Relaxed structures from a DFT study of interstitial O in InGaZnO4 (P2/m)

They can include metastable forms and reference structures, such as a clean host or a free molecule. Learned potentials proposed many of the starting structures, and made any amorphous part.

A periodic cell (Ga24In24O97Zn24, charge +1, net moment 1 μB), relaxed in HSE06:
169
Lattice="-9.4983 3.2922 -8.6329 -2.0037 -9.8765 8.6329 -7.7547 6.5843 8.6329" pbc="T T T"
O -11.424 4.937 -5.38
O -8.607 3.307 -5.307
In -10.516 -0.009 -4.315
In -7.649 1.646 -4.318
In -10.5 3.283 -4.28
O -6.626 -0.027 -3.395
O -12.4 3.285 -3.284
O -9.558 -1.642 -3.2
O -9.544 1.635 -3.186
O -4.493 1.644 -3.244
Zn -6.645 0.023 -1.392
Zn -6.645 3.276 -1.382
Zn -12.439 -0.028 -1.307
Zn -12.43 3.267 -1.303
Zn -12.435 6.579 -1.332
Ga -9.536 -1.631 -1.246
Ga -9.525 1.643 -1.235
Ga -9.534 4.929 -1.229
Ga -15.326 8.232 -1.236
O -10.459 -3.271 -1.07
O -7.691 -1.602 -0.968
O -10.454 0.006 -1.039
O -4.678 0.033 -0.991
O -7.673 1.648 -0.969
O -10.444 3.285 -1.042
O -13.462 1.62 -0.935
O -13.465 4.939 -0.926
Ga -3.739 1.643 -0.811
O -9.573 -4.93 0.887
O -9.516 -1.642 0.917
O -9.511 1.645 0.92
O -15.324 4.938 0.882
O -9.527 4.935 0.928
O -15.331 8.232 0.871
O -6.775 -3.255 0.994
O -3.782 -1.65 0.953
O -12.534 -0.02 1.03
O -12.526 3.263 0.994
O -12.51 -3.263 1.128
O -6.771 0.015 1.059
O -1.022 -0.04 1.125
O -3.756 1.642 1.1
O -6.775 3.288 1.066
Ga -13.473 4.897 1.148
O -12.556 6.565 1.092
Ga -7.722 -4.886 1.154
Ga -7.683 -1.619 1.247
Ga -13.448 1.626 1.227
Zn -10.558 -6.584 1.34
Zn -10.543 -3.27 1.335
Zn -4.808 -3.279 1.341
Ga -13.445 -1.65 1.277
Ga -1.958 -1.65 1.294
Zn -10.547 0.001 1.311
Ga -7.678 1.651 1.263
Zn -10.55 3.282 1.318
Zn -16.335 6.584 1.312
Zn -4.82 -0.052 1.401
O -7.776 -4.815 3.107
O -13.525 4.824 3.097
O -13.534 8.233 3.085
O -1.966 -1.659 3.233
O -13.455 -1.637 3.22
O -7.694 -1.629 3.194
O -13.449 1.635 3.174
O -7.699 1.653 3.208
O -7.705 4.949 3.197
O -10.605 -3.269 3.325
O -4.866 -3.31 3.328
O -10.6 0.01 3.301
O -16.359 3.284 3.291
O -10.616 3.309 3.307
O -16.375 6.582 3.296
O -10.634 6.627 3.295
O -4.851 -0.011 3.361
O -4.855 3.289 3.358
In -6.867 -6.471 3.998
In -12.614 6.476 3.992
In -3.898 -4.958 4.335
In -9.665 -4.907 4.337
In -12.501 -3.279 4.333
In -6.762 -3.267 4.337
In -15.372 -1.646 4.331
In -9.622 -1.63 4.313
In -12.499 0.003 4.305
In -6.758 0.006 4.342
In -15.375 1.643 4.294
In -9.63 1.656 4.312
In -12.512 3.268 4.323
In -6.764 3.296 4.341
In -15.415 4.92 4.307
In -9.645 4.953 4.326
In -3.881 -1.663 4.357
In -3.877 1.64 4.352
O -8.626 -6.555 5.251
O -2.9 -6.624 5.283
O -14.399 -3.288 5.339
O -8.657 -3.277 5.332
O -2.911 -3.324 5.335
O -14.399 0.01 5.322
O -8.663 0.01 5.328
O -14.412 3.286 5.311
O -8.673 3.308 5.321
O -5.857 -5.003 5.389
O -11.554 -1.633 5.45
O -11.56 1.64 5.441
O -17.295 1.651 5.434
O -11.61 4.997 5.375
O -11.561 -4.924 5.466
O -5.809 -1.654 5.454
O -5.809 1.647 5.457
O -5.277 -8.232 5.829
Zn -2.928 -6.6 7.285
Ga -5.801 -4.975 7.345
Zn -8.684 -3.314 7.319
Zn -14.445 0.016 7.283
Zn -8.698 0.009 7.313
Zn -14.438 3.325 7.301
Zn -8.717 3.311 7.316
Ga -11.557 4.969 7.334
Zn -8.692 6.599 7.284
Ga -5.806 -1.668 7.397
Ga -11.555 -1.64 7.372
Ga -5.829 1.641 7.392
Ga -17.322 1.657 7.377
Ga -11.559 1.664 7.387
O -12.451 3.323 7.548
O -12.459 -3.285 7.624
O -6.697 -3.332 7.569
O -18.229 0.011 7.551
O -12.47 0.002 7.616
O -6.719 -0.021 7.578
O -6.736 3.292 7.567
O -6.682 -6.622 7.651
O -9.692 -4.973 7.69
O -3.969 -4.98 7.668
O -9.719 -1.654 7.713
O -15.456 -1.639 7.724
O -15.465 1.658 7.706
O -9.724 1.654 7.699
O -9.728 4.975 7.656
O -3.867 -8.229 7.907
O -5.775 -4.945 9.587
O -8.773 -3.311 9.641
O -5.796 -1.656 9.552
O -11.528 -1.64 9.616
O -8.792 0.015 9.644
O -11.561 1.661 9.554
O -14.565 0.03 9.732
O -8.816 3.301 9.666
Ga -9.669 -1.651 9.812
Ga -15.483 -1.642 9.783
Ga -9.689 -4.948 9.882
Zn -12.559 -3.296 9.896
Zn -12.568 0.009 9.9
Zn -6.82 -0.008 9.937
Ga -9.716 1.649 9.872
Ga -3.855 -8.233 9.973
Zn -6.824 -6.538 10.03
Zn -6.8 -3.307 9.954
O -9.603 -1.654 11.768
O -9.727 1.631 11.817
O -6.845 -3.305 11.944
O -12.641 -0.047 11.934
In -11.489 -1.649 12.732
In -8.738 0.008 12.948
In -8.725 -3.308 12.965
O -10.655 -3.26 13.914
O -7.795 -4.94 14.09

A periodic cell (Ga24In24O97Zn24), relaxed in HSE06:
169
Lattice="-9.4983 3.2922 -8.6329 -2.0037 -9.8765 8.6329 -7.7547 6.5843 8.6329" pbc="T T T"
O -11.435 4.94 -5.397
O -8.62 3.304 -5.316
In -10.518 -0.01 -4.306
In -7.652 1.646 -4.321
In -10.505 3.284 -4.297
O -6.693 -0.039 -3.366
O -4.482 1.643 -3.338
O -12.405 3.286 -3.294
O -9.558 -1.647 -3.196
O -9.558 1.638 -3.184
Zn -6.65 0.022 -1.386
Zn -6.652 3.275 -1.371
Zn -12.442 -0.024 -1.307
Zn -12.435 3.274 -1.312
Zn -12.436 6.58 -1.324
Ga -9.536 -1.634 -1.246
Ga -9.535 1.644 -1.238
Ga -9.54 4.933 -1.234
Ga -15.322 8.229 -1.242
O -10.449 -3.275 -1.047
O -10.457 0.002 -1.04
O -4.694 0.017 -0.974
O -10.452 3.288 -1.039
O -7.693 -1.613 -0.942
O -13.462 1.628 -0.933
O -7.688 1.645 -0.942
Ga -3.711 1.645 -0.935
O -13.467 4.934 -0.931
O -9.56 -4.937 0.91
O -9.523 -1.637 0.93
O -9.527 1.646 0.926
O -15.314 4.941 0.896
O -9.536 4.939 0.93
O -15.335 8.225 0.859
O -6.781 -3.27 1.018
O -3.782 -1.659 0.958
O -12.535 -0.007 1.037
O -3.749 1.643 1.028
O -12.534 3.276 1.011
O -6.78 0.011 1.071
O -1.022 -0.048 1.137
O -6.782 3.287 1.065
O -12.547 6.573 1.054
Ga -7.712 -4.909 1.188
O -12.507 -3.251 1.15
Ga -7.686 -1.627 1.243
Ga -13.449 1.636 1.237
Ga -7.687 1.648 1.249
Ga -13.465 4.917 1.178
Zn -10.558 -6.591 1.333
Zn -10.541 -3.274 1.332
Zn -4.81 -3.287 1.337
Ga -1.956 -1.654 1.286
Ga -13.444 -1.643 1.28
Zn -10.552 0.002 1.323
Zn -10.555 3.289 1.32
Zn -16.335 6.584 1.314
Zn -4.81 -0.031 1.354
O -7.746 -4.868 3.139
O -13.498 4.872 3.126
O -13.574 8.233 3.08
O -1.969 -1.666 3.229
O -13.454 -1.627 3.227
O -7.698 -1.639 3.195
O -13.449 1.64 3.183
O -7.705 1.651 3.201
O -7.701 4.941 3.188
O -10.602 -3.273 3.328
O -4.863 -3.309 3.325
O -10.604 0.008 3.312
O -4.849 -0.008 3.334
O -16.356 3.283 3.29
O -10.613 3.304 3.308
O -4.852 3.288 3.334
O -16.392 6.581 3.291
O -10.614 6.614 3.306
In -6.845 -6.516 4.126
In -12.593 6.518 4.115
In -3.894 -4.959 4.335
In -9.664 -4.916 4.328
In -12.503 -3.28 4.329
In -6.761 -3.28 4.33
In -3.884 -1.66 4.34
In -15.374 -1.647 4.328
In -9.623 -1.634 4.322
In -12.501 0.006 4.327
In -6.755 0.003 4.319
In -15.375 1.644 4.308
In -3.878 1.641 4.334
In -9.63 1.656 4.314
In -12.51 3.281 4.319
In -6.76 3.294 4.324
In -15.414 4.925 4.298
In -9.64 4.954 4.324
O -2.862 -6.587 5.301
O -8.694 -6.545 5.283
O -14.403 -3.292 5.335
O -8.655 -3.281 5.332
O -2.916 -3.317 5.337
O -14.404 0.009 5.331
O -8.656 0.009 5.324
O -14.411 3.289 5.312
O -8.667 3.304 5.318
O -5.842 -4.97 5.415
O -5.81 -1.649 5.449
O -11.559 1.648 5.443
O -5.808 1.642 5.444
O -17.294 1.652 5.434
O -11.595 4.967 5.4
O -11.571 -4.927 5.46
O -11.551 -1.637 5.455
O -5.191 -8.234 5.87
Zn -2.923 -6.593 7.287
Zn -8.686 -3.311 7.318
Zn -14.446 0.012 7.306
Zn -8.698 0.005 7.309
Zn -14.44 3.319 7.302
Zn -8.717 3.309 7.313
Ga -11.558 4.966 7.348
Zn -8.688 6.597 7.285
Ga -5.8 -4.971 7.359
Ga -5.805 -1.663 7.392
Ga -11.554 -1.642 7.39
Ga -5.823 1.641 7.383
Ga -17.315 1.655 7.379
Ga -11.561 1.659 7.391
O -12.461 -3.289 7.609
O -6.7 -3.32 7.584
O -18.218 0.011 7.56
O -12.467 0.004 7.598
O -6.718 -0.016 7.584
O -12.457 3.315 7.567
O -6.734 3.285 7.559
O -6.696 -6.604 7.666
O -9.7 -4.962 7.705
O -3.965 -4.973 7.69
O -9.711 -1.653 7.71
O -15.463 -1.644 7.712
O -9.722 1.65 7.697
O -15.465 1.661 7.706
O -9.726 4.97 7.672
O -3.814 -8.225 7.928
O -5.774 -4.935 9.596
O -5.794 -1.651 9.556
O -11.537 -1.641 9.576
O -11.559 1.651 9.555
O -8.78 -3.303 9.658
O -14.555 0.016 9.689
O -8.795 0.009 9.657
O -8.814 3.294 9.658
Ga -9.685 -1.65 9.839
Ga -15.488 -1.645 9.803
Ga -3.862 -8.231 9.945
Ga -9.695 -4.948 9.875
Zn -12.562 -3.291 9.932
Zn -12.569 0.002 9.939
Zn -6.818 -0.003 9.934
Ga -9.715 1.647 9.874
Zn -6.815 -6.558 9.988
Zn -6.803 -3.301 9.953
O -9.65 -1.652 11.789
O -9.721 1.64 11.815
O -6.844 -3.298 11.944
O -12.621 -0.032 11.945
In -8.728 -3.305 12.95
In -11.534 -1.649 12.851
In -8.739 0.006 12.936
O -10.616 -3.297 13.93
O -7.795 -4.946 14.079

A periodic cell (Ga24In24O97Zn24, charge -2), relaxed in HSE06:
169
Lattice="-9.4983 3.2922 -8.6329 -2.0037 -9.8765 8.6329 -7.7547 6.5843 8.6329" pbc="T T T"
O -11.434 4.915 -5.387
O -8.646 3.289 -5.258
In -10.49 -0.046 -4.4
In -7.607 1.623 -4.35
In -10.486 3.232 -4.055
O -6.628 -0.027 -3.338
O -9.434 1.414 -3.272
O -12.473 3.292 -3.258
O -9.543 -1.693 -3.215
O -10.354 3.088 -1.641
Zn -6.658 -0.029 -1.359
Ga -9.548 -1.682 -1.28
Zn -12.453 0.007 -1.339
Ga -9.489 1.534 -1.316
Ga -3.802 1.654 -1.251
Zn -6.755 3.334 -1.279
Ga -9.74 4.942 -1.304
Zn -12.337 3.364 -1.175
Zn -12.381 6.552 -1.224
Ga -15.299 8.236 -1.2
O -10.471 -3.306 -1.019
O -10.463 -0.061 -1.031
O -4.695 -0.01 -1.04
O -13.467 1.638 -0.951
O -7.712 -1.652 -0.939
O -7.663 1.598 -0.932
O -13.556 4.967 -0.942
O -11.094 4.783 -0.038
O -9.566 1.736 0.834
O -9.547 -4.958 0.945
O -9.536 -1.641 0.943
O -3.772 1.638 0.927
O -15.329 4.923 0.921
O -15.332 8.269 0.927
O -12.556 -3.32 1.047
O -6.786 -3.289 1.042
O -3.791 -1.641 0.992
O -12.554 -0.025 1.044
O -1.053 0 1.042
O -6.743 3.279 0.998
O -6.798 -0.004 1.057
O -12.684 3.206 1.091
O -12.632 6.638 1.086
Ga -13.454 -1.667 1.243
Ga -7.701 -1.645 1.243
Ga -7.716 1.66 1.208
Ga -13.444 4.93 1.165
Ga -7.697 -4.93 1.262
Zn -10.565 -3.285 1.31
Zn -4.802 -3.278 1.345
Ga -1.965 -1.631 1.295
Zn -10.552 0.048 1.267
Zn -4.811 -0.003 1.326
Ga -13.507 1.592 1.254
Zn -10.592 3.418 1.293
Zn -16.327 6.578 1.274
Zn -10.608 -6.575 1.393
O -9.339 4.985 1.755
O -7.703 1.659 3.149
O -7.712 -4.924 3.208
O -13.454 -1.653 3.189
O -7.697 -1.66 3.193
O -1.941 -1.623 3.248
O -13.485 1.608 3.208
O -13.458 4.929 3.157
O -16.323 6.534 3.246
O -13.485 8.288 3.2
O -10.599 -3.281 3.29
O -4.867 -3.29 3.335
O -10.583 0.029 3.251
O -4.857 0.007 3.316
O -10.67 3.223 3.279
O -16.349 3.254 3.305
O -4.794 3.265 3.335
O -7.336 4.943 3.253
O -10.677 6.685 3.271
In -9.552 4.961 3.971
In -9.644 -4.93 4.313
In -3.882 -4.942 4.324
In -12.506 -3.271 4.324
In -9.62 -1.629 4.275
In -3.879 -1.642 4.341
In -12.488 0.021 4.279
In -6.756 0.008 4.284
In -9.629 1.668 4.281
In -12.508 3.304 4.289
In -15.364 4.921 4.266
In -12.504 6.581 4.271
In -6.767 -6.578 4.352
In -6.764 -3.292 4.362
In -15.356 -1.66 4.37
In -15.361 1.636 4.35
In -3.855 1.635 4.363
In -6.701 3.28 4.357
O -8.667 3.35 5.224
O -2.897 -6.601 5.312
O -8.682 -3.291 5.349
O -2.885 -3.315 5.31
O -8.653 0.027 5.29
O -14.396 3.294 5.324
O -5.828 -8.217 5.445
O -8.681 -6.559 5.362
O -11.547 -4.85 5.417
O -14.388 -3.298 5.367
O -11.506 -1.559 5.364
O -5.826 -1.641 5.437
O -14.37 -0.007 5.353
O -5.845 1.636 5.445
O -11.547 1.659 5.437
O -11.543 4.944 5.376
O -5.804 -4.942 5.452
O -17.288 1.656 5.471
Zn -8.724 3.342 7.202
Zn -8.724 6.57 7.238
Zn -2.96 -6.605 7.302
Ga -11.508 -1.534 7.314
Zn -14.434 -0.007 7.332
Zn -8.689 0.025 7.282
Zn -14.438 3.29 7.31
Ga -11.538 4.952 7.282
Ga -5.818 -4.943 7.402
Zn -8.767 -3.32 7.354
O -12.406 -3.082 7.444
Ga -5.809 -1.661 7.386
Ga -17.313 1.631 7.419
Ga -5.86 1.643 7.397
Ga -11.547 1.692 7.373
O -6.741 -3.311 7.548
O -6.733 -6.583 7.588
O -18.248 0.005 7.555
O -6.738 -0.018 7.585
O -12.449 0.062 7.597
O -12.457 3.33 7.581
O -6.768 3.305 7.596
O -3.966 -8.248 7.654
O -3.968 -4.952 7.702
O -15.461 -1.63 7.744
O -9.695 -1.599 7.687
O -15.468 1.651 7.713
O -9.699 1.686 7.687
O -9.73 4.943 7.704
O -9.906 -4.938 7.842
O -5.839 -1.683 9.542
O -5.8 -4.943 9.565
O -8.751 -3.26 9.627
O -11.542 -1.662 9.597
O -11.549 1.661 9.562
O -14.537 0.025 9.689
O -8.808 0.012 9.681
O -8.822 3.312 9.729
Zn -12.585 -3.412 9.817
Ga -9.597 -4.928 9.947
Ga -15.481 -1.608 9.878
Ga -9.716 -1.643 9.888
Zn -6.823 -0.013 9.948
Ga -9.709 1.659 9.859
Ga -3.954 -8.253 9.963
Zn -6.791 -6.605 9.988
Zn -6.815 -3.307 10.011
Zn -12.547 -0.021 9.962
O -9.673 -1.663 11.831
O -9.718 1.619 11.812
O -6.808 -3.295 11.987
O -12.622 0.023 11.954
In -11.644 -1.653 12.922
In -8.754 -0.022 12.93
In -8.703 -3.291 13.036
O -10.675 -3.337 13.874
O -7.74 -4.952 14.148

A periodic cell (Ga24In24O97Zn24, charge +1, net moment 1 μB), relaxed in DD-r2SCAN (24.7% exact exchange):
169
Lattice="-9.4467 3.2725 -8.5453 -1.9887 -9.8174 8.5453 -7.7065 6.545 8.5453" pbc="T T T"
O -8.561 3.286 -5.256
O -11.36 4.907 -5.329
In -10.46 -0.009 -4.274
In -7.608 1.636 -4.27
In -10.443 3.262 -4.238
O -6.591 -0.028 -3.354
O -12.333 3.265 -3.25
O -9.507 -1.632 -3.164
O -9.496 1.624 -3.151
O -4.47 1.634 -3.209
Zn -6.606 0.023 -1.368
Zn -6.607 3.258 -1.359
Zn -12.368 -0.028 -1.287
Zn -12.36 3.248 -1.286
Zn -12.365 6.539 -1.311
Ga -9.486 -1.621 -1.228
Ga -9.476 1.634 -1.218
Ga -9.485 4.9 -1.212
Ga -15.24 8.181 -1.22
O -10.401 -3.253 -1.056
O -7.65 -1.592 -0.958
O -10.397 0.006 -1.025
O -4.651 0.035 -0.98
O -7.635 1.639 -0.96
O -10.388 3.267 -1.029
O -13.389 1.611 -0.929
O -13.391 4.909 -0.921
Ga -3.719 1.633 -0.806
O -9.519 -4.902 0.878
O -9.462 -1.632 0.907
O -3.762 -1.641 0.936
O -9.458 1.637 0.91
O -15.236 4.908 0.875
O -9.474 4.906 0.919
O -15.242 8.181 0.864
O -6.738 -3.236 0.98
O -12.465 -0.019 1.014
O -6.733 0.016 1.039
O -12.457 3.244 0.98
O -6.737 3.27 1.046
Ga -7.679 -4.857 1.14
O -12.44 -3.244 1.108
O -1.017 -0.04 1.107
O -3.733 1.632 1.093
Ga -13.397 4.865 1.135
O -12.487 6.524 1.08
Ga -7.638 -1.609 1.224
Ga -13.371 1.617 1.208
Ga -7.634 1.641 1.238
Zn -10.499 -6.546 1.318
Zn -10.485 -3.25 1.311
Zn -4.784 -3.261 1.317
Ga -13.368 -1.641 1.251
Ga -1.946 -1.64 1.267
Zn -10.491 0.002 1.286
Zn -10.493 3.263 1.297
Zn -16.243 6.543 1.291
Zn -4.794 -0.049 1.376
O -7.734 -4.783 3.074
O -13.371 1.626 3.138
O -13.448 4.791 3.066
O -13.459 8.183 3.055
O -13.379 -1.628 3.179
O -7.65 -1.618 3.155
O -1.957 -1.65 3.192
O -7.656 1.643 3.168
O -7.661 4.919 3.16
O -4.839 -3.293 3.29
O -10.546 -3.25 3.285
O -10.54 0.011 3.261
O -4.824 -0.013 3.321
O -16.265 3.264 3.254
O -10.557 3.29 3.271
O -4.828 3.269 3.318
O -16.281 6.542 3.26
O -10.575 6.586 3.259
In -6.829 -6.433 3.959
In -12.542 6.436 3.955
In -15.287 1.632 4.248
In -9.61 -4.878 4.294
In -3.877 -4.93 4.292
In -12.429 -3.259 4.286
In -6.724 -3.248 4.292
In -3.859 -1.654 4.31
In -15.283 -1.637 4.285
In -9.567 -1.62 4.265
In -12.428 0.003 4.257
In -6.719 0.006 4.295
In -9.575 1.646 4.265
In -3.854 1.629 4.303
In -12.441 3.248 4.282
In -6.725 3.275 4.294
In -15.326 4.889 4.265
In -9.59 4.924 4.283
O -2.884 -6.588 5.232
O -8.577 -6.515 5.203
O -5.826 -4.975 5.337
O -14.315 -3.269 5.286
O -8.609 -3.255 5.281
O -2.895 -3.306 5.283
O -14.315 0.009 5.269
O -8.614 0.01 5.274
O -14.331 3.264 5.262
O -8.624 3.288 5.27
O -11.544 4.969 5.327
O -11.496 -4.894 5.412
O -11.488 -1.622 5.394
O -5.777 -1.644 5.399
O -17.194 1.64 5.381
O -11.494 1.628 5.388
O -5.776 1.636 5.4
O -5.24 -8.183 5.763
Zn -2.908 -6.562 7.218
Zn -14.36 0.015 7.216
Zn -8.646 0.009 7.243
Zn -14.354 3.303 7.234
Zn -8.664 3.289 7.249
Zn -8.638 6.558 7.216
Ga -5.769 -4.945 7.278
Zn -8.633 -3.293 7.251
Ga -5.774 -1.657 7.325
Ga -11.49 -1.63 7.299
Ga -17.222 1.645 7.307
Ga -5.796 1.63 7.319
Ga -11.495 1.651 7.316
Ga -11.491 4.937 7.27
O -12.388 -3.264 7.55
O -6.658 -3.311 7.494
O -18.122 0.009 7.478
O -12.399 -0.001 7.543
O -6.679 -0.021 7.502
O -12.379 3.301 7.474
O -6.696 3.271 7.491
O -6.64 -6.586 7.573
O -3.945 -4.951 7.589
O -9.638 -4.942 7.61
O -15.366 -1.63 7.643
O -9.665 -1.644 7.632
O -15.376 1.646 7.626
O -9.669 1.643 7.618
O -9.671 4.944 7.581
O -3.845 -8.181 7.824
O -5.74 -4.916 9.482
O -8.721 -3.292 9.538
O -11.457 -1.631 9.528
O -5.76 -1.646 9.455
O -8.739 0.014 9.541
O -11.491 1.649 9.458
O -14.482 0.029 9.634
O -8.764 3.279 9.564
Ga -15.391 -1.633 9.683
Ga -9.607 -1.641 9.708
Ga -9.631 -4.919 9.774
Zn -12.488 -3.276 9.791
Zn -6.761 -3.288 9.843
Zn -12.497 0.008 9.794
Zn -6.78 -0.008 9.829
Ga -9.656 1.638 9.765
Ga -3.828 -8.185 9.867
Zn -6.784 -6.501 9.917
O -9.537 -1.645 11.645
O -9.668 1.619 11.694
O -6.802 -3.287 11.816
O -12.567 -0.047 11.81
In -11.418 -1.64 12.592
In -8.671 -3.289 12.833
In -8.684 0.008 12.818
O -10.591 -3.239 13.774
O -7.747 -4.912 13.948

A periodic cell (Ga24In24O97Zn24), relaxed in DD-r2SCAN (24.7% exact exchange):
169
Lattice="-9.4467 3.2725 -8.5453 -1.9887 -9.8174 8.5453 -7.7065 6.545 8.5453" pbc="T T T"
O -8.572 3.283 -5.267
O -11.369 4.91 -5.343
In -10.46 -0.011 -4.264
In -7.61 1.636 -4.275
In -10.447 3.263 -4.255
O -6.656 -0.04 -3.328
O -4.463 1.632 -3.297
O -12.336 3.265 -3.26
O -9.505 -1.638 -3.161
O -9.506 1.628 -3.149
Zn -6.609 0.022 -1.362
Zn -12.369 -0.025 -1.287
Zn -12.363 3.255 -1.293
Zn -6.612 3.255 -1.349
Zn -12.364 6.539 -1.304
Ga -9.483 -1.625 -1.229
Ga -9.483 1.634 -1.22
Ga -9.489 4.903 -1.218
Ga -15.237 8.178 -1.227
O -10.389 -3.256 -1.034
O -10.397 0.002 -1.027
O -4.665 0.02 -0.963
O -10.393 3.268 -1.026
O -7.651 -1.603 -0.934
O -13.387 1.618 -0.927
O -7.646 1.635 -0.935
Ga -3.69 1.635 -0.927
O -13.392 4.904 -0.925
O -9.504 -4.908 0.9
O -3.761 -1.65 0.942
O -9.467 -1.627 0.919
O -9.472 1.637 0.916
O -15.225 4.911 0.887
O -9.48 4.909 0.92
O -15.245 8.174 0.851
O -6.742 -3.252 1.002
O -12.463 -0.007 1.021
O -3.724 1.633 1.023
O -12.463 3.256 0.996
O -6.743 3.267 1.047
O -12.477 6.532 1.04
O -12.435 -3.232 1.134
O -6.739 0.011 1.052
O -1.016 -0.049 1.121
Ga -7.667 -4.88 1.172
Ga -7.639 -1.617 1.222
Ga -13.37 1.626 1.217
Ga -7.641 1.638 1.227
Ga -13.387 4.886 1.162
Zn -10.499 -6.552 1.31
Zn -10.481 -3.255 1.308
Zn -4.784 -3.268 1.313
Ga -13.365 -1.634 1.256
Ga -1.944 -1.645 1.262
Zn -10.494 0.002 1.298
Zn -4.783 -0.029 1.332
Zn -10.496 3.269 1.298
Zn -16.242 6.543 1.291
O -13.495 8.182 3.048
O -7.702 -4.837 3.104
O -13.37 1.631 3.146
O -13.42 4.839 3.091
O -1.958 -1.657 3.19
O -13.377 -1.617 3.187
O -7.652 -1.63 3.157
O -7.66 1.641 3.162
O -7.656 4.91 3.151
O -10.54 -3.253 3.288
O -4.835 -3.291 3.287
O -10.543 0.008 3.272
O -4.821 -0.01 3.295
O -16.26 3.262 3.251
O -10.552 3.286 3.27
O -4.824 3.268 3.295
O -16.296 6.541 3.254
O -10.555 6.573 3.268
In -6.805 -6.478 4.085
In -12.52 6.478 4.075
In -9.607 -4.887 4.282
In -3.872 -4.931 4.291
In -12.43 -3.26 4.282
In -6.721 -3.261 4.285
In -3.861 -1.652 4.294
In -15.284 -1.638 4.282
In -9.567 -1.624 4.274
In -12.428 0.005 4.279
In -6.716 0.003 4.272
In -15.285 1.633 4.261
In -9.573 1.646 4.267
In -3.854 1.631 4.287
In -12.438 3.261 4.276
In -6.721 3.274 4.278
In -15.324 4.895 4.253
In -9.584 4.925 4.28
O -8.642 -6.505 5.233
O -2.844 -6.55 5.249
O -14.319 -3.272 5.282
O -8.605 -3.26 5.28
O -2.899 -3.298 5.286
O -14.32 0.008 5.278
O -8.605 0.009 5.271
O -14.328 3.268 5.261
O -8.617 3.284 5.267
O -11.528 4.938 5.35
O -11.503 -4.897 5.406
O -5.809 -4.943 5.363
O -11.484 -1.627 5.399
O -5.776 -1.64 5.394
O -17.193 1.641 5.38
O -11.492 1.637 5.389
O -5.774 1.631 5.389
O -5.153 -8.185 5.807
Zn -2.902 -6.556 7.219
Zn -8.633 -3.291 7.249
Zn -14.36 0.011 7.238
Zn -8.645 0.005 7.241
Zn -14.354 3.298 7.235
Zn -8.662 3.287 7.245
Zn -8.634 6.557 7.216
Ga -5.767 -4.942 7.293
Ga -5.771 -1.653 7.321
Ga -11.487 -1.633 7.318
Ga -17.215 1.644 7.308
Ga -11.495 1.648 7.32
Ga -5.788 1.631 7.311
Ga -11.491 4.936 7.283
O -12.387 -3.269 7.534
O -6.659 -3.301 7.509
O -18.11 0.009 7.486
O -12.394 0.002 7.524
O -6.677 -0.016 7.509
O -12.383 3.294 7.492
O -6.693 3.264 7.483
O -6.652 -6.569 7.588
O -9.644 -4.933 7.625
O -3.94 -4.945 7.611
O -15.373 -1.635 7.629
O -9.655 -1.643 7.628
O -9.666 1.639 7.616
O -15.375 1.65 7.625
O -9.667 4.94 7.595
O -3.79 -8.177 7.846
O -5.738 -4.906 9.493
O -11.465 -1.632 9.482
O -5.756 -1.641 9.459
O -11.488 1.639 9.458
O -8.727 -3.284 9.554
O -14.47 0.015 9.587
O -8.741 0.008 9.554
O -8.76 3.272 9.555
Ga -15.395 -1.636 9.699
Ga -9.623 -1.641 9.732
Ga -3.834 -8.183 9.841
Ga -9.634 -4.919 9.767
Zn -12.489 -3.272 9.823
Zn -6.763 -3.282 9.841
Zn -12.497 0.001 9.829
Zn -6.777 -0.004 9.824
Ga -9.655 1.636 9.767
Zn -6.773 -6.522 9.877
O -9.586 -1.643 11.664
O -9.661 1.629 11.691
O -6.8 -3.279 11.816
O -12.547 -0.033 11.82
In -11.462 -1.64 12.713
In -8.673 -3.286 12.816
In -8.684 0.005 12.804
O -10.55 -3.277 13.789
O -7.746 -4.917 13.937
